Relaxed structures: amorphous Si52Al31B17 oxynitride with 52% N

A learned potential made each cell by melting and quenching, and DFT then relaxed it at 0 K.

A cell of the glass, with its volume free (Al13B7N30O27Si21), relaxed in r2SCAN+rVV10:
98
Lattice="10.2831 0 0 0 10.2831 0 0 0 10.2831" pbc="T T T"
Si 6.189 8.301 0.044
N 10.194 9.589 0.069
N 7.864 8.694 0.644
N 2.523 2.777 0.661
Al 0.909 5.703 0.784
O 3.808 6.214 0.789
Si 9.546 8.166 0.754
N 5.133 2.416 1.052
O 5.748 4.898 1.336
Si 7.406 4.771 1.36
N 5.432 9.062 1.372
Si 6.782 1.969 1.547
Si 9.686 3.146 1.593
B 4.888 5.954 1.627
N 9.968 4.78 1.781
B 2.031 2.171 1.901
N 7.973 3.196 1.852
O 7.566 0.574 2.032
Si 6.97 9.359 2.063
O 0.663 2.218 2.21
N 10.154 7.469 2.222
N 7.69 6.063 2.422
O 2.449 8.429 2.384
N 1.933 5.824 2.488
Al 4.187 8.456 2.621
Si 4.494 2.674 2.685
N 3.057 1.584 2.842
Si 9.327 5.991 2.778
N 5.006 6.752 2.818
B 2.833 4.948 2.909
Si 1.42 7.401 3.031
N 5.935 2.117 3.313
N 3.855 4.188 3.342
Si 6.594 6.915 3.431
B 3.433 0.467 3.535
N 7.139 8.539 3.51
N 4.035 9.694 4.088
O 9.341 6.011 4.403
N 0.986 7.383 4.705
Si 6.483 1.865 4.885
Al 4.64 5.36 4.856
O 6.349 6.305 4.953
B 9.821 7.193 4.967
Al 7.74 9.326 5.035
N 7.846 0.835 5.161
O 3.458 6.581 5.308
O 10.2 2.329 5.463
O 5.075 1.294 5.711
N 7.337 3.189 5.682
N 8.901 7.997 5.721
Si 1.97 6.663 5.906
Al 4.655 9.744 5.858
Si 8.684 2.131 5.982
N 4.809 4.056 6.159
N 6.366 8.892 6.349
Al 7.249 7.063 6.506
O 2.574 1.476 6.595
O 1.599 5.208 6.58
Al 4.083 2.504 6.697
Si 6.407 4.118 6.748
Al 0.742 1.562 6.809
O 0.323 10.146 6.92
O 1.64 7.647 7.189
Al 9.59 8.821 7.286
N 6.772 5.596 7.463
N 3.63 9.513 7.453
O 9.009 2.111 7.631
O 6.394 1.039 7.755
Si 6.723 9.743 7.778
O 1.256 3.035 8.037
Si 0.997 4.674 8.007
Si 3.019 0.694 8.083
O 8.586 7.359 8.092
N 9.636 4.783 8.185
Si 2.832 8.201 8.173
O 8.309 9.766 8.22
O 6.62 3.278 8.338
O 3.753 6.884 8.494
N 4.018 2.003 8.567
B 6.729 1.894 8.745
Al 8.671 3.315 8.965
Si 8.837 6.001 8.971
O 5.909 9.189 9.034
N 1.698 0.63 9.162
Al 6.192 5.223 9.161
O 4.452 4.431 9.397
N 1.785 5.269 9.476
Si 3.399 5.724 9.579
O 2.007 8.556 9.55
Al 1.279 2.326 9.667
B 1.206 9.7 9.718
Al 8.505 0.063 9.94
O 6.023 6.791 9.945
N 7.413 1.609 9.972
N 7.855 4.918 9.98
Si 4.065 2.783 10.068
O 9.859 6.769 10.139
O 9.922 2.741 10.246

A cell of the glass, with its volume free (Al13B7N30O29Si22), relaxed in r2SCAN+rVV10:
101
Lattice="10.4741 0 0 0 10.4741 0 0 0 10.4741" pbc="T T T"
Al 1.751 7.195 0.014
N 5.759 9.434 0.019
N 0.078 7.895 0.123
O 0.683 10.44 0.348
O 4.65 6.681 0.457
Si 4.823 5.095 0.561
Al 4.487 8.339 0.82
O 4.438 2.032 0.867
N 6.988 2.255 0.906
O 8.541 9.589 0.898
Si 2.92 2.884 1.029
Si 10.158 9.281 1.038
N 6.486 5.076 1.144
N 3.366 4.542 1.208
Si 8.654 1.99 1.283
N 0.687 4.599 1.485
O 2.041 6.897 1.813
Si 6.986 3.69 1.99
N 8.662 3.498 2.13
Si 2.109 5.275 2.123
O 9.39 0.972 2.281
N 3.642 8.762 2.511
Si 4.689 2.068 2.685
N 2.99 2.409 2.691
Si 10.15 3.991 2.684
N 0.172 9.108 2.683
O 6.087 8.346 2.805
N 4.931 0.434 3.138
N 5.69 3.358 3.059
Al 1.87 8.394 3.123
B 3.625 10.138 3.103
Al 0.311 0.647 3.33
N 0.398 2.678 3.682
Si 4.736 7.778 3.708
N 2.387 0.009 3.779
N 2.151 4.833 3.795
Si 6.059 9.724 3.767
Si 2.049 3.118 3.938
O 7.207 5.579 3.938
O 9.792 4.909 4.047
N 4.393 6.201 4.106
Al 9.5 8.848 4.151
O 7.573 10.08 4.236
Al 5.643 4.833 4.251
Si 8.541 5.767 4.795
O 9.009 7.328 4.818
N 2.09 7.619 4.769
N 9.977 0.032 4.89
Si 2.797 6.041 4.856
N 8.053 2.299 5.022
N 5.162 8.858 4.976
Si 8.427 0.685 5.246
Al 9.662 3.265 5.172
Si 2.72 0.741 5.328
O 2.52 2.357 5.305
O 5.817 4.014 5.764
O 4.154 0.526 6.002
Si 7.217 3.34 6.149
N 8.524 4.622 6.158
O 2.702 5.442 6.338
O 1.744 10.324 6.338
Al 2.095 8.493 6.386
O 0.01 2.326 6.461
Si 4.774 9.548 6.494
Al 0.048 0.322 6.752
N 8.487 0.339 6.928
O 6.031 9.982 7.329
N 3.644 8.62 7.433
N 10.059 9.076 7.543
O 7.037 2.556 7.553
O 1.371 7.43 7.591
B 0.089 2.651 7.809
B 10.464 7.719 7.774
B 8.806 9.685 7.786
Al 6.996 0.844 7.882
Al 8.864 5.018 7.979
Al 2.845 6.013 7.96
O 4.58 5.723 8.211
N 9.586 6.709 8.236
O 0.47 1.337 8.398
N 10.283 3.826 8.479
B 5.588 4.925 8.673
N 7.042 5.144 8.741
B 3.465 9.064 8.787
O 7.96 9.766 8.928
O 3.891 10.339 9.166
O 5.836 1.142 9.299
O 1.865 5.691 9.516
N 5.069 3.916 9.698
B 5.156 10.404 9.661
Si 9.354 6.984 9.873
O 3.025 8.336 9.924
Al 0.722 4.273 10.038
Si 0.55 1.396 10.066
Si 5.729 2.467 10.278
Si 7.415 5.682 10.311
N 7.726 7.377 10.328
Si 7.416 9.005 10.328
O 9.511 1.937 10.385
N 1.706 2.573 10.412
O 9.091 5.396 10.402

A cell of the glass, with its volume free (Al13B7N30O27Si21), relaxed in r2SCAN+rVV10:
98
Lattice="10.3411 0 0 0 10.3411 0 0 0 10.3411" pbc="T T T"
N 4.99 2.843 0.024
B 1.848 6.952 0.113
O 9.575 10.031 0.072
Al 6.699 3.361 0.202
N 9.695 4.431 0.232
Al 1.277 3.962 0.36
N 5.034 6.267 0.572
Al 6.966 6.848 0.584
N 0.768 7.637 0.748
Al 0.924 9.483 0.687
B 8.638 9.164 0.764
O 0.21 2.155 1.019
O 7.87 2.268 1.072
N 6.957 4.846 1.271
Si 3.774 0.115 1.4
O 2.44 3.081 1.441
O 8.702 6.45 1.416
Al 4.059 7.589 1.423
Si 4.094 2.91 1.47
Si 8.637 4.808 1.519
N 2.086 0.033 1.684
Si 9.968 7.335 1.965
N 4.657 9.149 1.988
Al 1.434 1.676 2.128
N 9.195 8.864 2.14
O 4.252 1.473 2.213
O 6.467 7.506 2.245
Si 5.512 5.462 2.268
O 4.575 4.121 2.36
B 5.989 8.829 2.385
Al 8.178 2.201 2.843
O 9.069 3.881 2.848
O 4.181 6.55 2.938
O 6.822 9.816 2.864
N 0.102 6.357 3.241
O 9.047 0.81 3.365
Si 8.35 9.695 3.462
O 1.124 2.052 3.825
O 6.183 5.277 3.813
O 6.863 2.254 3.957
Al 9.939 4.756 4.127
N 2.459 7.744 4.395
Si 4.024 7.141 4.51
Si 1.027 6.841 4.578
O 5.062 8.302 4.915
O 2.239 10.109 4.901
B 1.714 8.839 4.953
N 8.093 9.131 5.085
Si 1.511 1.293 5.173
Si 5.545 4.895 5.252
Si 6.27 1.975 5.399
N 0.977 5.369 5.399
N 0.445 8.335 5.38
O 5.51 0.457 5.641
N 8.787 4.554 5.571
N 4.093 5.789 5.573
N 5.188 3.281 5.733
Al 6.353 9.084 5.795
N 2.861 1.773 5.994
B 7.973 5.69 5.985
Al 3.746 0.155 6.066
Si 9.244 8.428 6.14
O 0.231 0.821 6.18
Si 9.999 5.475 6.404
N 6.613 5.665 6.355
N 8.9 6.771 6.413
O 7.462 1.883 6.54
Si 3.812 2.913 6.721
O 0.469 2.978 6.845
B 3.753 5.507 6.974
B 10.253 1.768 7.116
N 2.916 4.309 7.259
O 3.462 9.384 7.319
N 6.479 8.293 7.508
Si 6.158 6.601 7.707
O 4.46 1.982 7.896
Si 1.372 3.926 7.851
N 9.169 8.936 7.87
O 0.076 5.125 7.992
Si 7.698 1.947 8.126
N 4.497 6.08 8.099
N 9.462 1.389 8.354
Si 7.759 8.218 8.653
Si 9.988 10.102 8.765
O 6.589 1.073 8.957
N 7.847 3.397 8.992
Al 8.773 5.021 9.032
N 7.482 6.424 8.963
Al 3.071 9.404 8.983
O 1.241 9.857 9.142
O 1.381 3.092 9.191
Si 4.974 1.47 9.343
Si 3.815 6.175 9.706
N 4.043 0.248 10.013
N 3.047 7.793 10.043
N 2.233 5.56 10.238
Al 9.295 2.547 10.255
N 7.641 8.58 10.334

A cell of the glass, with its volume free (Al12B7N29O27Si21), relaxed in r2SCAN+rVV10:
96
Lattice="10.3033 0 0 0 10.3033 0 0 0 10.3033" pbc="T T T"
O 5.497 8.246 0.033
O 8.625 4.977 0.052
Al 4.091 6.035 0.159
Si 1.372 4.955 0.481
Si 8.036 6.5 0.458
Si 3.793 3.403 0.723
B 1.89 7.487 0.734
Si 9.854 8.822 0.747
O 9.377 7.277 0.8
Si 2.128 10.211 0.754
O 5.043 4.426 0.947
O 3.661 9.942 1.036
N 8.563 2.248 1.09
N 0.581 3.629 1.127
N 1.236 8.764 1.053
O 6.085 1.381 1.176
Si 9.184 3.778 1.218
O 1.357 6.315 1.347
N 8.649 9.805 1.401
N 6.862 6.476 1.618
Si 5.693 7.733 1.607
O 1.379 1.021 1.731
Al 4.929 0.277 1.983
Si 7.221 2.105 2.146
O 2.923 3.086 2.104
N 4.319 6.942 2.117
Si 1.363 2.572 2.18
Al 5.932 4.952 2.365
O 6.178 9.163 2.358
O 6.891 3.561 2.618
O 9.126 4.603 2.636
Si 7.761 9.781 2.811
O 4.264 0.758 3.435
N 7.323 0.993 3.473
N 0.44 2.705 3.757
N 4.813 4.761 3.795
Al 4.088 6.371 3.81
O 8.598 8.946 3.892
Si 9.736 4.194 4.084
B 0.765 1.555 4.452
O 0.492 5.363 4.518
N 1.411 0.474 4.82
Al 3.303 0.883 4.794
Si 4.825 3.645 5.01
B 10.273 6.57 4.985
O 6.548 7.968 4.995
Si 6.913 1.353 5.146
O 6.204 2.815 5.168
O 8.506 4.279 5.187
N 8.819 6.651 5.233
Si 8.168 8.236 5.282
N 3.553 2.559 5.415
N 0.887 7.583 5.469
B 7.999 5.51 5.647
N 4.108 6.837 5.6
Al 1.684 9.195 5.736
O 5.814 0.296 5.801
O 3.458 9.714 5.922
Si 5.713 7.167 6.127
N 8.26 1.384 6.153
B 3.486 5.818 6.455
N 6.744 5.751 6.512
N 4.268 4.489 6.595
B 8.955 0.265 6.686
B 3.388 3.164 6.664
N 8.585 9.139 6.652
Si 4.857 9.863 6.873
N 2.302 5.906 7.244
Si 1.047 7.101 7.154
O 10.212 0.577 7.328
N 5.543 8.365 7.453
O 1.455 8.788 7.569
Al 7.856 2.41 7.743
Si 5.746 4.781 7.707
N 2.624 2.797 7.802
O 9.093 3.612 7.884
N 9.902 6.751 7.94
O 4.354 0.571 8.046
N 6.268 3.315 8.236
Al 8.859 8.209 8.223
Al 2.23 4.477 8.421
Si 0.695 10.033 8.474
Al 9.467 5.086 8.56
Si 3.177 1.508 8.791
N 7.399 1.028 8.937
N 5.213 5.984 8.876
Si 5.851 7.538 8.92
O 0.731 4.913 9.279
O 7.566 7.304 9.261
N 1.896 0.499 9.4
N 9.708 9.436 9.423
Al 5.919 1.951 9.461
N 4.129 2.108 10.047
O 2.865 7.328 10.126
N 2.906 4.598 10.179
Al 8.484 0.691 10.275

A cell of the glass, with its volume free (Al12B7N29O27Si21), relaxed in r2SCAN+rVV10:
96
Lattice="10.2301 0 0 0 10.2301 0 0 0 10.2301" pbc="T T T"
N 7.377 2.638 0.013
N 5.298 7.883 0.121
N 7.907 9.515 0.09
N 9.268 4.356 0.431
O 3.515 6.273 0.411
B 9.227 8.527 0.356
Al 5.557 2.804 0.466
O 4.845 1.245 0.643
N 0.444 9.309 0.647
N 9.594 1.562 0.717
Si 3.533 0.332 0.889
Al 3.478 4.603 0.881
Si 8.758 2.905 1.202
N 1.724 4.356 1.342
Si 0.579 0.669 1.355
B 7.587 8.942 1.514
N 2.197 1.184 1.553
N 8.639 8.007 1.679
B 0.867 8.553 1.673
Si 5.064 8.201 1.769
O 3.763 9.221 1.86
N 4.984 3.913 2.006
N 6.373 9.185 2.278
O 4.985 6.767 2.616
O 7.206 5.334 2.716
B 4.634 2.732 2.894
N 8.671 3.006 2.896
Si 5.607 5.293 2.923
N 0.851 8.015 2.883
Al 1.168 4.735 3.044
Si 9.467 7.252 3.019
N 0.268 0.746 3.089
N 5.293 1.572 3.29
Si 1.928 1.676 3.305
N 9.776 5.574 3.269
O 3.311 2.889 3.365
Si 6.292 0.18 3.484
Si 8.413 4.591 3.547
O 7.872 0.506 3.617
Si 9.088 1.532 3.712
O 2.622 5.503 3.947
Al 1.14 9.477 4.146
N 2.507 0.427 4.288
N 1.207 3.151 4.292
O 8.736 7.774 4.339
O 5.321 4.88 4.505
Al 4.164 0.872 4.677
Al 2.897 3.822 5
N 5.559 9.9 4.972
O 7.826 4.347 5.064
Si 2.926 6.551 5.194
O 1.951 7.898 5.23
N 9.496 1.795 5.349
B 0.39 2.689 5.434
O 4.291 7.225 5.619
O 3.963 2.455 5.713
Si 6.446 4.898 5.762
Al 9.017 8.275 5.916
N 0.261 9.504 5.968
O 2.658 5.303 6.323
N 6.765 6.43 6.404
Si 6.383 10.131 6.419
Si 9.315 0.525 6.542
N 7.994 9.668 6.495
O 6.394 1.531 6.674
O 0.836 3.044 6.69
Si 1.683 8.817 6.651
Si 5.093 2.468 6.928
N 5.651 4.035 7.026
Al 5.288 7.446 7.032
O 2.878 9.864 7.001
O 9.166 6.886 7.171
B 7.71 6.819 7.382
N 1.517 7.668 7.815
N 5.435 9.366 7.761
Al 2.507 6.082 8.025
N 9.476 1.189 8.093
O 4.297 1.628 8.09
Si 10.196 2.748 8.055
O 8.895 3.794 8.081
Si 3.946 0.028 8.172
N 4.336 6.496 8.391
O 7.206 7.535 8.369
Si 0.162 6.924 8.488
Al 5.347 4.931 8.574
N 0.999 5.541 8.98
O 0.984 3.005 9.284
O 6.896 5.161 9.323
Al 6.504 8.745 9.311
Si 8.072 4.113 9.452
O 9.496 7.581 9.608
O 3.253 9.963 9.599
Al 8.475 0.961 9.673
O 4.472 3.881 9.723
B 4.378 6.942 9.821
Si 0.723 4.378 10.202

A cell of the glass, with its volume free (Al13B7N30O27Si21), relaxed in r2SCAN+rVV10:
98
Lattice="10.3994 0 0 0 10.3994 0 0 0 10.3994" pbc="T T T"
Si 3.585 0.521 0.006
Al 3.903 4.871 0.053
O 0.383 9.706 0.108
O 10.398 2.487 0.166
Si 1.612 2.506 0.313
Al 0.017 7.927 0.263
Si 7.418 7.592 0.386
B 7.145 0.055 0.475
Si 9.207 3.566 0.488
N 2.15 4.127 0.46
O 1.297 6.814 0.605
O 4.422 1.627 0.934
N 2.91 9.632 0.943
N 9.809 5.005 1.113
Si 1.082 5.317 1.189
N 7.875 2.97 1.406
N 8.955 7.934 1.404
O 3.995 5.589 1.622
N 6.833 6.508 1.573
O 1.753 1.45 1.707
B 3.521 8.726 1.684
Al 1.167 10.016 1.695
N 7.6 0.174 1.804
B 4.675 2.212 2.121
Al 8.6 6.116 2.136
Si 8.61 9.344 2.394
Si 7.568 1.75 2.518
Al 5.306 6.563 2.526
O 9.975 10.274 2.613
N 4.097 8.053 2.694
N 5.892 1.999 2.934
N 3.678 2.965 2.921
O 1.509 5.337 2.934
O 1.315 8.679 2.984
Al 3.288 4.81 3.131
Si 2.52 1.694 3.211
N 3.632 0.4 3.463
O 9.339 5.835 3.684
O 4.901 5.35 3.778
O 7.983 8.909 3.839
O 8.439 1.664 3.852
Si 5.239 0.782 3.979
Si 3.92 9.175 4.024
N 1.15 1.771 4.134
Al 9.939 0.816 4.154
B 6.691 8.579 4.24
Si 0.369 5.583 4.334
O 6.328 7.26 4.282
N 5.623 9.572 4.358
Al 4.973 3.442 4.514
Si 1.178 8.507 4.58
O 3.32 4.214 5.038
N 2.719 8.946 5.223
O 0.039 9.651 5.187
O 5.037 1.717 5.292
Al 5.788 5.911 5.321
N 0.912 6.948 5.261
N 6.327 4.159 5.448
N 0.676 4.283 5.374
Si 0.738 2.576 5.562
N 9.927 1.472 6.034
Si 2.238 4.204 6.249
B 10.317 0.024 6.489
O 4.727 6.638 6.491
N 1.934 2.647 6.78
Al 5.211 0.973 6.901
B 8.772 1.427 6.909
Si 6.602 3.447 6.929
N 7.989 8.076 6.941
Si 2.578 9.3 6.899
O 7.874 2.395 7.025
Si 1.188 6.654 7.017
O 3.55 0.244 7.09
B 7.689 9.421 7.135
N 6.424 10.101 7.219
N 8.968 0.017 7.438
N 2.35 5.422 7.367
N 1.105 10.181 7.428
O 5.4 2.563 7.635
O 10.094 6.294 7.613
Si 3.694 6.487 7.713
N 2.454 7.803 7.706
Al 2.257 1.293 7.844
O 6.838 4.787 7.81
Si 8.721 7.167 8.081
Al 10.218 9.826 8.785
Al 6.15 10.095 8.991
Si 6.268 5.466 9.139
N 4.577 5.958 9.107
O 9.691 8.156 9.067
O 4.468 10.197 9.321
N 7.618 6.57 9.382
O 8.294 3.548 9.514
N 2.422 1.511 9.622
N 6.817 1.152 9.979
O 5.83 4.058 10.165
Si 7.014 2.794 10.27
N 6.929 9.124 10.299
